Hexagonal LaNi2Ag3 from first principles

LaNi2Ag3 was derived from LaPt2Ag3 (P6/mmm; itself a constructed crystal) by replacing Pt by Ni.

Method
r2SCAN: meta-GGA DFT (our DFT code), gave the structure
HSE06: hybrid DFT (our DFT code), relaxed for itself

Computing times, on virtual CPUs of a shared AMD EPYC server
Method | k-points | One run
r2SCAN (our DFT code) | 8×8×9 | 39 s on 1 CPU
OFR2 (VASP) | 8×8×9 | not given
r2SCAN+rVV10 (our DFT code) | 8×8×9 | 29 s on 1 CPU
HSE03+SOC (our DFT code) | 7×7×7 | 1.7 min on 16 CPUs
HSE06 (our DFT code) | 7×7×7 | 34 s on 6 CPUs
One run is the wall time to compute the 6-atom cell from scratch, at fixed geometry with those k-points, plus any analysis of its bands, orbitals and charges, which differs between methods.

The properties listed below are for a state with no moment on Ni. The plasma energy is the unscreened one, from the bands' slopes on the Fermi surface, which was sampled on a fine grid of its own, and not on the k-mesh. It is not the plasmon's energy, which is shifted by transitions between bands. Among metals that have been measured, Drude fits to optical data mostly come within 10% of such values for simple and noble metals. They are up to about 40% lower for transition metals and their compounds, and lower still for strongly correlated ones. The mean over directions is a root mean square. The product ρλ of resistivity and mean free path follows from the Fermi surface alone, which was sampled on a fine grid of its own, and not on the k-mesh. It assumes one mean free path λ for all electrons, and gives neither ρ nor λ by itself. The smaller it is, the less resistivity a thin film's or wire's surfaces add. As a guide to real films it is rough: among metals that have been measured, fits to resistivity against thickness match it for some, and are larger for most, at times tenfold. The mean over directions is a harmonic one, and can be far from the value in any one direction: here the values in the basal plane and along c differ by a factor of up to 1.6. HSE06 tends to make a metal's bands too wide and its moments too large, so a GGA is often nearer to measurement.

Structure
The crystal is hexagonal (P6/mmm). Its primitive cell in POSCAR format:
LaNi2Ag3
1.0
5.3925 0 0
-2.6962 4.67 0
0 0 4.3119
Ag La Ni
3 1 2
Direct
0.5 0 0.5
0.5 0.5 0.5
0 0.5 0.5
0 0 0
0.3333 0.6667 0
0.6667 0.3333 0

Properties
Property | Method and value
Formation energy (eV/atom) | r2SCAN gives −0.068, HSE06 gives −0.065
Volume per atom (Å³) | r2SCAN gives 18.10, HSE06 gives 18.37
Drude plasma energy (mean over directions), in eV | r2SCAN gives 3.68
Resistivity times mean free path, ρλ (mean over directions), in 10⁻¹⁶ Ω m² | r2SCAN gives 20.7

It has no band gap in r2SCAN. It has none in HSE03+SOC or HSE06 either. BLYP in the program Quantum ESPRESSO disagrees on the volume per atom, giving 19.83 Å³.

Stability
At 0 K, PBEsol in the program VASP finds no imaginary vibration at the zone centre, though the machine-learned potential SevenNet-l3i5 finds it unstable, with imaginary vibration in a supercell of 48 atoms (down to 54i cm⁻¹).